Relaxed surfaces of AsInSe3 (R3m)

Miller indices refer to the conventional cell with roughly a = 3.9 Å, c = 27.6 Å. A slab's termination, or an adsorbate's site, needn't be the most stable one. Unless it was free, the lattice is the bulk crystal's, which may come from another functional.

A (11-20) slab (4 As, 4 In and 12 Se atoms), relaxed in RPBE with the first 10 atoms held:
20
Lattice="6.7216 0 0 2.2405 9.29 0 0 0 20.1611" pbc="T T F"
Se 1.12 1.386 9.11
Se 5.601 4.261 9.11
In 3.361 5.689 9.11
Se 7.842 7.528 9.11
As 5.601 9.28 9.11
Se 4.481 1.386 11.051
Se 2.241 4.261 11.051
In 6.722 5.689 11.051
Se 4.481 7.528 11.051
As 2.241 9.28 11.051
Se 2.207 4.773 6.687
In 6.689 5.801 7.226
Se 4.665 7.484 7.2
Se 4.521 1.338 7.285
As 6.516 0.049 7.474
As 3.155 0.049 12.687
Se 1.16 1.338 12.876
In 3.328 5.801 12.935
Se 8.025 7.484 12.961
Se 5.568 4.773 13.474

A (11-20) slab with H added as an adsorbate (4 As, 1 H, 4 In and 12 Se atoms, net moment 1 μB), relaxed in RPBE with the first 10 atoms held:
21
Lattice="6.7216 0 0 2.2405 9.29 0 0 0 20.1611" pbc="T T F"
Se 2.207 4.773 5.437
Se 4.665 7.484 5.95
Se 4.521 1.338 6.035
In 6.689 5.801 5.976
As 6.516 0.049 6.224
Se 1.12 1.386 7.86
Se 5.601 4.261 7.86
In 3.361 5.689 7.86
Se 7.842 7.528 7.86
As 5.601 9.28 7.86
In 6.537 5.417 10.08
Se 2.315 4.591 10.158
Se 5.286 7.627 10.685
In 3.686 6.023 11.999
Se 5.496 3.94 12.237
H 6.368 4.729 13.145
As 8.792 8.918 13.992
Se 2.461 6.513 14.227
Se 1.902 0.678 14.852
As 5.469 8.053 15.411
Se 7.479 9.226 16.033

A (11-20) slab with H added as an adsorbate (4 As, 1 H, 4 In and 12 Se atoms, net moment 0.6 μB), relaxed in RPBE with the first 10 atoms held:
21
Lattice="6.7216 0 0 2.2405 9.29 0 0 0 20.1611" pbc="T T F"
Se 2.207 4.773 5.437
Se 4.665 7.484 5.95
Se 4.521 1.338 6.035
In 6.689 5.801 5.976
As 6.516 0.049 6.224
Se 1.12 1.386 7.86
Se 5.601 4.261 7.86
In 3.361 5.689 7.86
Se 7.842 7.528 7.86
As 5.601 9.28 7.86
Se 2.163 4.455 10.031
Se 4.815 7.4 10.106
In 6.39 5.24 10.261
In 3.513 5.849 11.918
Se 5.446 4.18 12.428
As 8.566 9.17 13.359
Se 1.622 1.084 14.048
Se 2.262 6.853 13.977
As 5.244 8.466 14.743
Se 5.007 0.443 15.34
H 4.809 8.518 16.226

A (11-20) slab with H added as an adsorbate (4 As, 1 H, 4 In and 12 Se atoms, net moment 0.6 μB), relaxed in RPBE with the first 10 atoms held:
21
Lattice="6.7216 0 0 2.2405 9.29 0 0 0 20.1611" pbc="T T F"
Se 2.207 4.773 5.437
Se 4.665 7.484 5.95
Se 4.521 1.338 6.035
In 6.689 5.801 5.976
As 6.516 0.049 6.224
Se 1.12 1.386 7.86
Se 5.601 4.261 7.86
In 3.361 5.689 7.86
Se 7.842 7.528 7.86
As 5.601 9.28 7.86
Se 2.159 4.463 10.046
Se 4.802 7.406 10.092
In 6.382 5.247 10.259
In 3.521 5.855 11.911
Se 5.47 4.227 12.458
As 8.591 9.174 13.413
H 5.752 7.892 13.712
Se 1.72 1.05 13.893
Se 2.374 6.881 14.041
As 5.212 8.539 15.003
Se 5.07 0.428 15.436
